Relaxed surfaces of Sr4O3H2 (R-3m)

Miller indices refer to the conventional cell with roughly a = 3.7 Å, c = 37.1 Å. A slab's termination, or an adsorbate's site, needn't be the most stable one. Unless it was free, the lattice is the bulk crystal's, which may come from another functional.

A (0001) slab (2 H, 3 O and 4 Sr atoms), relaxed in r2SCAN:
9
Lattice="3.6691 0 0 -1.8346 3.1775 0 0 0 26.7237" pbc="T T F"
H 0 0 7.669
Sr 0 2.118 8.843
O 0 0 10.399
Sr 1.835 1.059 11.878
O 0 2.118 13.362
Sr 0 0 14.846
O 1.835 1.059 16.324
Sr 0 2.118 17.881
H 1.835 1.059 19.055

A (0 1 -1 11) slab (10 H, 15 O and 20 Sr atoms), relaxed in r2SCAN:
45
Lattice="3.6691 0 0 1.8346 17.2305 0 0 0 29.2996" pbc="T T F"
H 3.669 4.068 9.093
Sr 1.835 5.622 9.323
O 3.669 7.269 9.669
Sr 1.835 9.105 9.876
O 3.669 10.811 10.153
Sr 1.835 12.663 10.305
H 1.835 1.302 10.496
O 3.669 14.401 10.575
Sr 1.835 16.382 10.76
Sr 3.669 3.106 11.415
O 1.835 4.905 11.718
Sr 3.669 6.847 12.139
O 1.835 8.611 12.347
H 3.669 16.374 12.306
H 3.669 0.859 12.385
Sr 3.669 10.484 12.627
O 1.835 12.231 12.785
Sr 3.669 14.119 13.07
Sr 1.835 1.007 13.837
O 3.669 2.908 14.114
Sr 1.835 4.636 14.35
O 3.669 6.488 14.65
H 1.835 14.224 14.59
H 3.669 15.982 14.71
Sr 1.835 8.339 14.95
O 3.669 10.067 15.186
Sr 1.835 11.968 15.463
Sr 1.835 16.087 16.229
O 1.835 0.744 16.514
Sr 3.669 2.492 16.672
H 3.669 12.116 16.914
O 1.835 4.364 16.953
H 1.835 13.831 16.994
Sr 3.669 6.129 17.161
O 1.835 8.07 17.581
Sr 3.669 9.869 17.884
Sr 3.669 13.823 18.54
O 1.835 15.805 18.725
H 1.835 11.673 18.803
Sr 1.835 0.313 18.994
O 3.669 2.164 19.147
Sr 1.835 3.871 19.424
O 3.669 5.706 19.63
Sr 1.835 7.353 19.976
H 3.669 8.908 20.206
